Relaxed structures from a DFT study of an O vacancy holding one H in amorphous In-Zn oxide (In:Zn = 2:1)

They can include metastable forms and reference structures, such as a clean host or a free molecule. Learned potentials proposed many of the starting structures, and made any amorphous part.

A periodic cell (In48O96Zn24), relaxed in r2SCAN:
168
Lattice="13.0828 0 0 0 13.0828 0 0 0 13.0828" pbc="T T T"
In 8.332 7.727 0.035
Zn 9.663 3.73 0.192
O 4.988 11.411 0.165
O 10.481 1.917 0.488
O 0.094 7.864 0.527
O 6.046 8.051 0.523
O 0.308 2.953 0.612
O 5.395 1.193 0.689
O 3.216 8.846 0.671
O 3.03 3.291 0.873
O 11.037 4.999 0.912
O 7.975 12.953 0.87
O 2.314 0.212 1.036
O 8.167 9.687 0.99
O 0.412 11.073 1.031
O 8.033 3.015 1.13
O 10.397 7.877 1.136
In 6.151 10.081 1.155
O 10.691 10.807 1.18
O 5.311 5.495 1.329
Zn 4.211 12.848 1.423
Zn 1.773 1.954 1.606
O 8.092 6.308 1.601
O 1.161 5.389 1.831
In 3.304 5.181 1.987
In 6.932 1.252 2.112
In 7.058 4.505 2.146
In 12.642 4.063 2.236
Zn 0.275 7.142 2.335
Zn 1.764 11.933 2.293
Zn 10.125 1.623 2.369
In 10.084 6.214 2.47
In 5.722 7.305 2.511
In 9.74 9.441 2.493
O 3.431 11.019 2.533
In 12.03 11.558 2.48
In 2.839 8.999 2.726
O 5.939 9.411 3.145
O 5.192 0.027 3.236
O 11.176 3.037 3.165
O 3.721 7.116 3.247
O 11.118 0.133 3.337
O 0.953 2.244 3.399
O 12.092 5.979 3.415
O 0.946 8.57 3.421
O 6.331 2.928 3.497
O 8.575 1.135 3.62
O 3.52 4.041 3.685
O 8.638 10.831 3.69
O 9.072 4.86 3.835
O 6.349 5.79 3.825
O 0.54 12.017 3.802
O 9.382 7.833 3.929
O 11.391 9.976 3.917
In 4.622 11.207 4.218
In 12.851 0.861 4.462
Zn 0.23 10.003 4.482
In 9.519 12.468 4.567
Zn 4.5 1.038 4.691
Zn 2.186 3.101 4.662
In 8.056 6.398 4.838
O 3.369 9.467 4.837
In 5.06 4.505 4.895
In 7.381 9.694 4.864
In 10.395 3.667 4.952
In 7.489 2.218 5.121
In 12.965 6.046 5.32
Zn 10.541 8.823 5.321
In 3.498 7.561 5.625
O 11.505 1.966 5.674
O 6.831 7.884 5.69
O 6.047 11.016 5.702
O 3.403 12.202 5.673
O 1.112 4.259 5.81
O 3.443 2.12 5.907
O 5.988 1.13 6
O 6.415 3.837 6.301
O 11.576 4.75 6.299
O 4 5.702 6.26
O 1.452 7.028 6.288
O 11.722 7.622 6.295
O 0.617 10.358 6.331
O 10.929 12.217 6.311
O 9.046 2.81 6.389
O 9 9.533 6.42
O 8.429 12.904 6.352
O 0.635 0.731 6.457
In 2.754 10.409 6.697
O 8.71 6.001 6.755
In 12.858 3.001 6.971
Zn 12.751 12.014 7.012
In 2.625 0.462 7.084
Zn 0.232 8.491 7.08
In 6.359 12.49 7.122
In 10.161 1.062 7.202
In 2.311 5.228 7.46
In 7.95 7.96 7.516
O 3.602 8.68 7.477
In 5.245 2.451 7.604
In 10.797 6.157 7.742
In 9.354 11.258 7.662
In 8.014 4.243 7.782
O 4.647 0.399 8.166
O 11.608 2.026 8.443
O 2.514 11.58 8.414
O 1.027 3.771 8.5
O 3.923 3.806 8.547
O 7.347 11.45 8.637
O 7.055 2.576 8.691
O 9.924 4.483 8.807
O 6.416 8.372 8.815
O 0.769 8.96 8.804
O 12.567 6.116 8.861
O 9.462 7.341 8.871
O 9.733 12.997 8.925
O 12.714 12.19 8.984
O 2.005 1.03 9.137
O 10.332 10.18 9.12
O 2.627 6.312 9.3
Zn 2.462 2.823 9.446
In 3.811 8.216 9.488
In 13.036 1.096 9.748
O 7.332 5.214 9.676
In 1.062 10.722 9.795
Zn 10.579 3.047 9.938
Zn 12.94 4.549 9.934
In 3.584 12.744 9.906
In 0.653 7.361 10.119
In 6.715 10.038 10.146
Zn 6.806 6.996 10.188
Zn 8.276 12.892 10.223
In 4.08 5.006 10.358
Zn 9.183 5.454 10.388
In 10.034 8.529 10.44
O 4.631 10.013 10.394
In 11.099 11.647 10.418
In 7.176 3.163 10.708
O 12.301 2.955 10.818
O 4.946 6.859 10.833
O 2.254 8.595 11.082
O 2.717 3.552 11.196
O 12.008 8.071 11.192
O 7.8 8.421 11.164
O 4.583 0.766 11.257
O 9.218 3.58 11.333
O 2.37 11.647 11.297
O 7.495 1.219 11.359
O 12.826 10.856 11.404
O 7.317 11.513 11.488
O 5.448 3.896 11.563
O 0.284 5.644 11.588
O 13 0.515 11.714
O 9.882 12.778 11.654
O 9.698 6.618 11.793
O 10.214 9.991 11.878
In 3.544 10.164 12.186
Zn 6.148 13.021 12.261
In 4.257 2.433 12.484
Zn 12.134 1.962 12.586
In 11.664 6.547 12.646
Zn 0.926 12.255 12.585
Zn 8.936 1.152 12.679
In 1.548 4.417 12.746
Zn 4.846 6.695 12.805
Zn 1.915 7.667 12.856
In 12.086 9.626 12.912
In 8.983 11.338 12.938
O 2.989 6.038 12.962

A periodic cell (HIn48O95Zn24, charge +1), relaxed in r2SCAN:
168
Lattice="13.0828 0 0 0 13.0828 0 0 0 13.0828" pbc="T T T"
Zn 9.757 3.735 0.128
O 10.577 1.92 0.402
O 6.06 7.964 0.376
O 4.991 11.469 0.387
O 0.375 2.989 0.638
O 0.082 7.871 0.611
O 5.495 1.175 0.702
O 8.132 9.696 0.849
O 8.172 13.001 0.776
O 3.078 3.239 0.915
O 11.066 5.019 0.918
O 3.18 8.956 0.922
O 10.707 10.783 1.049
O 0.444 11.041 0.985
O 2.323 0.109 1.115
O 8.175 3.058 1.12
O 10.327 7.88 1.053
In 6.093 9.973 1.183
O 5.392 5.295 1.281
Zn 1.781 1.885 1.616
O 8.044 6.328 1.609
Zn 4.257 12.957 1.589
In 7.175 1.301 1.948
O 1.259 5.396 1.935
In 3.392 5.064 2.065
In 7.132 4.434 2.209
Zn 10.235 1.646 2.29
In 12.727 4.106 2.279
Zn 1.865 11.665 2.269
In 10.092 6.234 2.436
Zn 0.355 7.173 2.405
In 5.863 7.158 2.36
In 9.664 9.469 2.379
In 12.041 11.568 2.378
O 3.352 10.79 3.044
O 11.223 3.073 3.119
O 3.899 6.876 3.143
O 6.057 9.143 3.083
O 11.187 0.147 3.262
In 3.053 8.762 3.258
O 4.702 0.132 3.442
O 1.021 2.275 3.424
O 6.364 2.723 3.362
O 12.09 6.053 3.45
O 8.684 1.171 3.585
O 8.585 10.886 3.594
O 3.773 3.916 3.848
O 9.085 4.864 3.802
O 6.408 5.744 3.839
O 1.008 8.404 3.751
O 11.325 9.969 3.771
O 0.535 11.929 3.765
O 9.327 7.852 3.854
Zn 4.666 1.833 4.299
In 12.916 0.833 4.424
Zn 0.131 10.004 4.445
In 9.554 12.489 4.479
Zn 2.205 3.136 4.741
In 7.206 9.862 4.739
In 8.077 6.434 4.794
In 3.976 11.661 4.821
In 10.446 3.688 4.907
In 7.505 2.233 5.071
In 4.905 5.086 5.119
Zn 10.476 8.846 5.177
In 12.958 6.285 5.366
O 3.428 9.226 5.391
O 11.605 2.025 5.642
O 6.753 7.986 5.711
O 1.2 4.399 5.809
O 5.797 10.953 5.799
O 5.984 1.162 5.906
O 3.458 2.154 5.966
O 6.339 3.93 6.19
O 11.619 4.821 6.243
O 10.948 12.273 6.223
O 9.063 2.821 6.329
O 8.924 9.607 6.275
O 8.418 12.862 6.282
O 0.709 0.646 6.375
O 11.497 7.734 6.397
O 0.199 10.24 6.376
O 4.167 6.257 6.611
O 1.28 7.005 6.643
O 8.655 6.057 6.716
In 4.879 8.281 6.664
In 2.765 0.249 6.79
In 1.843 8.975 6.84
In 12.913 3.113 6.937
Zn 12.8 12.092 6.977
In 10.222 1.083 7.126
In 6.381 12.532 7.075
In 5.148 2.459 7.445
In 2.358 5.39 7.485
In 8.092 8.044 7.458
In 9.364 11.271 7.539
In 7.922 4.246 7.697
In 10.757 6.09 7.718
Zn 12.049 9.18 7.675
O 4.673 0.347 8.122
O 3.543 8.982 8.097
O 11.661 2.014 8.382
H 3.242 10.645 8.365
O 1.001 3.888 8.508
O 3.873 3.88 8.459
O 2.641 11.414 8.544
O 6.947 2.586 8.596
O 6.346 8.368 8.552
O 7.39 11.387 8.599
O 9.841 4.427 8.723
O 9.468 7.35 8.836
O 0.62 8.983 8.751
O 10.652 10.035 8.773
O 9.781 12.914 8.833
O 2.036 1.016 8.96
O 12.814 12.157 8.965
O 12.323 6.129 9.08
Zn 2.417 2.832 9.34
O 2.546 6.329 9.463
O 7.324 5.204 9.605
In 0.011 1.083 9.7
Zn 10.583 3.034 9.855
In 1.13 10.648 9.937
In 3.544 12.888 9.898
Zn 12.922 4.544 9.998
Zn 6.79 6.993 10.019
In 3.701 8.134 9.969
In 0.604 7.328 10.135
In 6.671 10.033 10.129
Zn 8.284 12.86 10.143
In 4.087 4.912 10.312
In 11.13 11.614 10.271
Zn 9.167 5.397 10.358
In 10.055 8.453 10.425
In 7.167 3.127 10.616
O 12.265 2.921 10.776
O 5.019 6.716 10.827
O 4.712 9.81 10.768
O 7.796 8.405 10.985
O 2.725 3.483 11.17
O 12.016 8.119 11.248
O 2.045 8.677 11.213
O 4.62 0.775 11.28
O 7.543 1.204 11.281
O 9.22 3.556 11.282
O 2.443 11.673 11.342
O 12.809 10.949 11.411
O 7.286 11.538 11.445
O 5.477 3.871 11.544
O 9.934 12.773 11.513
O 0.283 5.634 11.648
O 10.197 10.08 11.624
O 0.197 0.647 11.694
O 9.692 6.611 11.739
Zn 6.176 13.024 12.255
In 3.522 10.275 12.446
Zn 9.08 1.173 12.507
In 4.308 2.425 12.51
Zn 12.254 1.998 12.552
Zn 1.007 12.327 12.635
In 11.678 6.562 12.677
In 1.621 4.431 12.755
Zn 4.943 6.442 12.78
In 8.993 11.343 12.818
In 12.121 9.646 12.867
O 3.023 6.051 12.987
In 8.276 7.694 13.034
Zn 1.98 7.721 13.08

A periodic cell (HIn48O95Zn24, charge +1), relaxed in HSE06:
168
Lattice="13.0828 0 0 0 13.0828 0 0 0 13.0828" pbc="T T T"
Zn 9.736 3.738 0.138
O 10.57 1.933 0.405
O 6.067 7.964 0.394
O 5.024 11.457 0.393
O 0.378 3.013 0.634
O 0.056 7.892 0.613
O 5.506 1.197 0.693
O 8.134 9.699 0.848
O 8.161 13 0.762
O 3.082 3.257 0.897
O 11.054 5.04 0.924
O 3.165 9.015 0.886
O 0.409 11.074 0.979
O 2.336 0.117 1.12
O 8.16 3.075 1.147
O 10.296 7.869 1.078
O 10.698 10.771 1.052
In 6.105 9.963 1.191
O 5.381 5.304 1.29
Zn 1.788 1.903 1.619
O 8.033 6.314 1.617
Zn 4.27 12.965 1.569
In 7.181 1.309 1.941
O 1.24 5.398 1.946
In 3.375 5.094 2.061
In 12.7 4.132 2.248
In 7.097 4.439 2.209
Zn 10.256 1.651 2.303
Zn 1.849 11.672 2.263
Zn 0.34 7.185 2.411
In 5.864 7.16 2.37
In 9.659 9.467 2.383
In 12.02 11.564 2.383
In 10.074 6.235 2.451
O 11.236 3.091 3.128
O 3.893 6.925 3.078
O 6.096 9.138 3.079
O 3.327 10.793 3.067
O 11.185 0.141 3.278
In 3.044 8.778 3.274
O 4.76 0.113 3.416
O 1.04 2.237 3.435
O 6.374 2.72 3.379
O 12.082 6.066 3.467
O 8.676 1.16 3.58
O 8.603 10.87 3.62
O 1.014 8.432 3.725
O 3.749 3.974 3.837
O 9.108 4.883 3.838
O 11.322 9.957 3.764
O 0.513 11.928 3.752
O 6.405 5.75 3.853
O 9.303 7.852 3.861
Zn 4.705 1.783 4.321
In 12.931 0.823 4.432
Zn 0.127 10.011 4.447
In 9.547 12.489 4.482
Zn 2.21 3.15 4.728
In 7.21 9.855 4.747
In 8.072 6.434 4.807
In 4.008 11.682 4.798
In 10.462 3.689 4.915
In 7.524 2.224 5.073
In 4.929 5.033 5.128
Zn 10.46 8.84 5.175
In 12.937 6.275 5.379
O 3.433 9.182 5.404
O 11.636 2.034 5.646
O 6.745 7.993 5.726
O 1.189 4.385 5.822
O 5.817 10.984 5.76
O 6.019 1.161 5.928
O 3.494 2.157 5.937
O 6.361 3.914 6.197
O 10.949 12.279 6.221
O 9.081 2.804 6.319
O 11.607 4.826 6.26
O 8.917 9.604 6.294
O 8.425 12.847 6.279
O 0.738 0.607 6.361
O 11.487 7.728 6.402
O 0.214 10.223 6.379
O 4.166 6.213 6.592
O 1.282 6.997 6.615
In 2.794 0.248 6.736
O 8.637 6.065 6.729
In 4.863 8.225 6.659
In 1.848 8.959 6.842
In 12.901 3.136 6.949
Zn 12.814 12.08 6.982
In 10.246 1.072 7.119
In 6.385 12.518 7.07
In 5.167 2.449 7.454
In 2.349 5.39 7.476
In 8.089 8.047 7.466
In 9.364 11.275 7.539
In 7.932 4.25 7.704
In 10.754 6.101 7.735
Zn 12.05 9.176 7.68
O 4.672 0.354 8.117
O 3.547 8.942 8.094
O 11.671 2.008 8.375
H 3.254 10.629 8.386
O 1.003 3.895 8.501
O 3.884 3.86 8.454
O 6.955 2.608 8.599
O 6.359 8.361 8.559
O 2.66 11.392 8.569
O 7.38 11.378 8.589
O 9.84 4.438 8.724
O 0.623 8.979 8.75
O 9.478 7.375 8.835
O 10.648 10.05 8.771
O 9.779 12.916 8.818
O 2.022 1.023 8.981
O 12.812 12.154 8.974
O 12.327 6.129 9.08
Zn 2.414 2.84 9.337
O 2.548 6.31 9.446
O 7.329 5.21 9.607
In 0.005 1.073 9.701
Zn 10.584 3.042 9.849
In 1.134 10.639 9.933
In 3.527 12.904 9.883
Zn 12.949 4.55 10.008
Zn 6.771 6.995 10.028
In 3.683 8.116 9.968
In 0.587 7.333 10.135
In 6.67 10.024 10.128
Zn 8.289 12.849 10.138
In 4.095 4.898 10.289
In 11.135 11.599 10.267
Zn 9.157 5.397 10.371
In 10.041 8.448 10.444
In 7.175 3.125 10.612
O 12.266 2.921 10.759
O 4.996 6.699 10.829
O 4.719 9.774 10.766
O 7.791 8.403 11.001
O 2.725 3.511 11.168
O 2.027 8.649 11.181
O 4.588 0.758 11.294
O 7.553 1.207 11.266
O 9.211 3.561 11.282
O 11.999 8.114 11.253
O 2.445 11.665 11.334
O 12.809 10.925 11.391
O 7.289 11.528 11.429
O 5.472 3.841 11.51
O 9.932 12.747 11.499
O 10.199 10.075 11.627
O 0.148 0.629 11.688
O 0.276 5.642 11.662
O 9.685 6.619 11.753
Zn 6.19 13.039 12.245
In 3.561 10.304 12.428
Zn 9.093 1.149 12.503
Zn 12.257 2.02 12.546
In 4.307 2.428 12.502
Zn 1.011 12.333 12.624
In 11.672 6.577 12.688
In 1.631 4.45 12.756
Zn 4.915 6.472 12.793
In 8.987 11.334 12.809
In 12.118 9.662 12.862
O 3.002 6.077 13.025
In 8.276 7.691 13.054
Zn 1.968 7.766 13.074

A periodic cell (HIn48O95Zn24, charge +1), relaxed in r2SCAN:
168
Lattice="13.0828 0 0 0 13.0828 0 0 0 13.0828" pbc="T T T"
Zn 2.006 7.726 0.024
Zn 9.812 3.754 0.11
O 10.539 1.886 0.416
O 6.065 7.963 0.382
O 5.022 11.499 0.388
O 0.097 7.874 0.603
O 7.894 12.966 0.583
O 0.354 2.979 0.653
O 8.131 9.709 0.838
O 11.088 5.031 0.928
O 8.158 3.145 0.985
O 3.079 3.222 1
O 10.354 7.915 1.046
O 3.202 8.979 0.966
O 0.422 11.008 0.998
O 2.252 0.087 1.065
O 5.32 1.439 1.079
O 10.679 10.833 1.052
In 6.091 9.964 1.175
O 5.414 5.3 1.299
Zn 1.73 1.847 1.621
O 8.076 6.394 1.623
Zn 4.195 12.862 1.584
In 7.3 1.394 1.84
O 1.236 5.415 1.905
In 3.362 5.167 2.019
In 7.231 4.515 2.196
Zn 10.315 1.637 2.317
In 12.733 4.121 2.305
Zn 1.848 11.657 2.273
In 10.138 6.28 2.445
Zn 0.363 7.215 2.406
In 5.842 7.171 2.373
In 9.658 9.49 2.377
In 12.042 11.558 2.394
Zn 4.596 2.233 2.925
O 11.197 3.118 3.118
O 3.874 6.92 3.12
O 6.044 9.151 3.079
O 3.403 10.885 3.056
O 11.199 0.145 3.289
O 6.478 2.819 3.303
In 3.084 8.839 3.296
O 4.263 0.421 3.426
O 0.994 2.273 3.435
O 8.662 1.15 3.524
O 12.12 6.083 3.463
O 8.564 10.897 3.578
O 3.758 3.872 3.737
O 1.027 8.463 3.712
O 9.095 4.91 3.772
O 11.324 9.985 3.779
O 0.541 11.928 3.779
O 6.402 5.757 3.854
O 9.346 7.873 3.851
In 12.938 0.809 4.471
Zn 0.137 10.002 4.48
In 9.54 12.485 4.474
Zn 2.21 3.104 4.728
In 7.162 9.898 4.737
In 8.079 6.469 4.783
In 3.926 11.889 4.817
In 10.41 3.697 4.912
In 7.386 2.1 5.083
In 4.958 4.911 5.09
Zn 10.476 8.866 5.184
In 12.986 6.318 5.384
O 3.429 9.198 5.407
H 3.998 1.644 5.526
O 11.598 2.032 5.635
O 6.748 8.01 5.71
O 5.778 11.109 5.651
O 1.235 4.386 5.803
O 5.869 1.111 5.994
O 3.37 2.127 6.1
O 6.342 3.836 6.22
O 11.63 4.828 6.223
O 10.915 12.269 6.215
O 8.397 12.925 6.246
O 9.013 2.796 6.264
O 8.912 9.62 6.257
O 0.69 0.635 6.432
O 11.497 7.747 6.399
O 0.202 10.255 6.402
O 4.165 6.103 6.528
O 1.307 7.064 6.644
In 4.833 8.12 6.588
O 8.647 6.054 6.702
In 12.911 3.116 6.93
In 1.908 9.079 6.939
Zn 12.741 12.086 6.989
In 2.653 0.018 7.073
In 10.19 1.097 7.113
In 6.347 12.503 7.105
In 2.349 5.421 7.489
In 8.104 8.052 7.453
In 9.361 11.273 7.528
In 5.191 2.409 7.578
In 7.951 4.225 7.676
In 10.778 6.097 7.709
Zn 12.07 9.168 7.692
O 3.592 8.717 8.085
O 4.696 0.346 8.25
O 11.64 2.023 8.376
O 3.903 3.838 8.509
O 1.007 3.89 8.496
O 7.384 11.322 8.531
O 2.589 11.489 8.534
O 7.032 2.563 8.622
O 6.392 8.322 8.584
O 9.867 4.429 8.698
O 9.48 7.338 8.83
O 0.631 8.998 8.781
O 10.647 10.034 8.77
O 9.745 12.92 8.815
O 12.742 12.202 8.959
O 2.038 1.029 9.094
O 12.351 6.147 9.069
Zn 2.412 2.848 9.365
O 2.547 6.269 9.501
O 7.36 5.173 9.616
In 13.078 1.099 9.717
Zn 10.607 3.027 9.83
In 1.152 10.743 9.858
Zn 12.936 4.56 9.989
Zn 6.821 6.96 10.027
In 3.728 8.113 10.001
In 3.573 12.805 9.976
In 6.674 9.976 10.08
Zn 8.27 12.857 10.11
In 0.631 7.345 10.153
In 4.079 4.894 10.344
Zn 9.208 5.388 10.342
In 11.14 11.606 10.282
In 10.073 8.443 10.418
In 7.195 3.148 10.632
O 12.29 2.933 10.781
O 5.05 6.682 10.844
O 4.744 9.784 10.812
O 7.828 8.38 10.997
O 2.728 3.455 11.229
O 12.022 8.107 11.247
O 7.519 1.2 11.253
O 9.271 3.515 11.267
O 2.094 8.615 11.263
O 7.334 11.486 11.35
O 12.836 10.906 11.373
O 2.436 11.646 11.395
O 4.622 0.654 11.473
O 9.927 12.765 11.507
O 5.475 3.831 11.554
O 10.221 10.064 11.633
O 0.057 0.576 11.703
O 0.293 5.626 11.651
O 9.713 6.581 11.746
Zn 6.249 12.925 12.257
Zn 9.092 1.201 12.414
In 4.296 2.41 12.54
In 3.521 10.25 12.453
Zn 12.233 1.996 12.56
Zn 0.982 12.311 12.633
In 11.7 6.563 12.675
In 1.603 4.423 12.774
Zn 4.986 6.419 12.781
In 8.991 11.327 12.785
In 12.128 9.647 12.863
O 3.044 6.036 13.009
In 8.296 7.706 13.025

A periodic cell (HIn48O95Zn24, charge +1), relaxed in HSE06:
168
Lattice="13.0828 0 0 0 13.0828 0 0 0 13.0828" pbc="T T T"
Zn 1.996 7.759 0.009
Zn 9.804 3.754 0.115
O 10.548 1.897 0.415
O 6.067 7.967 0.411
O 5.049 11.48 0.394
O 0.363 3.004 0.648
O 0.076 7.891 0.601
O 7.927 12.982 0.584
O 8.134 9.716 0.845
O 11.083 5.052 0.936
O 3.177 9.031 0.933
O 5.351 1.454 1.049
O 3.093 3.23 0.991
O 8.165 3.16 1.019
O 0.388 11.042 0.989
O 2.263 0.094 1.063
O 10.324 7.904 1.077
O 10.672 10.816 1.058
In 6.106 9.957 1.192
O 5.404 5.31 1.316
Zn 1.734 1.861 1.621
O 8.069 6.381 1.631
Zn 4.207 12.876 1.551
In 7.311 1.405 1.835
O 1.226 5.411 1.925
In 3.351 5.185 2.026
In 7.21 4.525 2.198
Zn 10.335 1.64 2.325
In 12.707 4.145 2.274
Zn 1.832 11.668 2.265
Zn 0.348 7.222 2.41
In 5.835 7.174 2.389
In 9.651 9.49 2.388
In 12.019 11.553 2.398
In 10.121 6.28 2.462
Zn 4.613 2.249 2.895
O 11.21 3.131 3.127
O 3.859 6.965 3.068
O 6.077 9.145 3.083
O 3.384 10.901 3.075
O 11.19 0.137 3.301
O 6.49 2.83 3.312
In 3.061 8.864 3.278
O 4.326 0.429 3.39
O 1.011 2.229 3.445
O 8.648 1.142 3.524
O 12.11 6.094 3.474
O 8.572 10.878 3.61
O 3.756 3.881 3.725
O 1.023 8.504 3.665
O 9.108 4.926 3.805
O 11.311 9.978 3.779
O 0.515 11.928 3.764
O 6.394 5.768 3.873
O 9.319 7.869 3.863
In 12.946 0.796 4.48
Zn 0.127 10.011 4.478
In 9.527 12.485 4.475
Zn 2.207 3.103 4.726
In 8.07 6.468 4.801
In 7.155 9.896 4.755
In 3.948 11.955 4.788
In 10.414 3.689 4.917
In 7.394 2.091 5.085
In 4.983 4.842 5.09
Zn 10.451 8.861 5.19
In 12.95 6.294 5.396
O 3.391 9.136 5.389
H 4.016 1.655 5.534
O 11.62 2.036 5.639
O 5.782 11.135 5.622
O 6.724 8.016 5.737
O 1.206 4.368 5.805
O 5.896 1.113 6.015
O 3.402 2.159 6.094
O 6.368 3.822 6.227
O 11.604 4.829 6.241
O 10.907 12.27 6.213
O 8.398 12.902 6.243
O 9.025 2.776 6.257
O 8.892 9.613 6.283
O 0.705 0.584 6.42
O 11.483 7.739 6.406
O 0.21 10.232 6.404
O 4.14 6.045 6.481
In 4.78 8.055 6.512
O 1.289 7.038 6.62
O 8.618 6.065 6.721
In 12.892 3.135 6.939
In 1.897 9.038 6.927
Zn 12.738 12.069 6.991
In 10.206 1.085 7.104
In 6.339 12.489 7.102
In 2.667 13.064 7.052
In 2.334 5.412 7.476
In 8.087 8.052 7.472
In 9.35 11.279 7.529
In 5.205 2.394 7.59
In 7.96 4.227 7.687
In 10.774 6.109 7.731
Zn 12.067 9.165 7.7
O 3.601 8.662 8.047
O 4.702 0.348 8.257
O 11.647 2.017 8.367
O 3.924 3.818 8.516
O 1.01 3.892 8.484
O 7.376 11.334 8.539
O 7.035 2.588 8.629
O 6.429 8.332 8.642
O 2.595 11.509 8.552
O 9.868 4.439 8.699
O 9.492 7.364 8.833
O 0.643 8.998 8.777
O 10.641 10.049 8.768
O 9.743 12.928 8.797
O 12.738 12.2 8.965
O 2.026 1.04 9.104
O 12.358 6.149 9.072
Zn 2.415 2.857 9.36
O 2.553 6.251 9.474
O 7.369 5.179 9.629
In 13.074 1.09 9.712
Zn 10.61 3.031 9.822
In 1.157 10.747 9.845
Zn 12.967 4.566 9.997
In 3.728 8.1 9.973
In 3.554 12.835 9.972
Zn 6.816 6.962 10.062
In 6.684 9.969 10.095
Zn 8.273 12.848 10.102
In 0.625 7.35 10.15
In 4.092 4.887 10.324
In 11.146 11.588 10.276
Zn 9.205 5.384 10.361
In 10.065 8.433 10.443
In 7.205 3.145 10.632
O 12.294 2.931 10.76
O 5.028 6.671 10.85
O 4.753 9.748 10.803
O 7.838 8.377 11.044
O 7.533 1.202 11.244
O 2.734 3.483 11.23
O 12.018 8.104 11.249
O 2.096 8.581 11.227
O 9.268 3.518 11.267
O 12.843 10.889 11.351
O 7.337 11.478 11.353
O 2.447 11.634 11.386
O 4.605 0.655 11.48
O 5.478 3.812 11.528
O 9.926 12.736 11.49
O 10.233 10.058 11.638
O 0.043 0.57 11.691
O 0.294 5.631 11.666
O 9.723 6.584 11.762
Zn 6.264 12.942 12.246
Zn 9.111 1.171 12.416
In 3.56 10.264 12.429
Zn 12.249 2.011 12.548
In 4.302 2.421 12.53
Zn 0.994 12.319 12.621
In 11.703 6.575 12.682
In 1.619 4.439 12.777
Zn 4.96 6.452 12.798
In 8.993 11.315 12.779
In 12.135 9.665 12.854
O 3.027 6.054 13.044
In 8.305 7.706 13.055
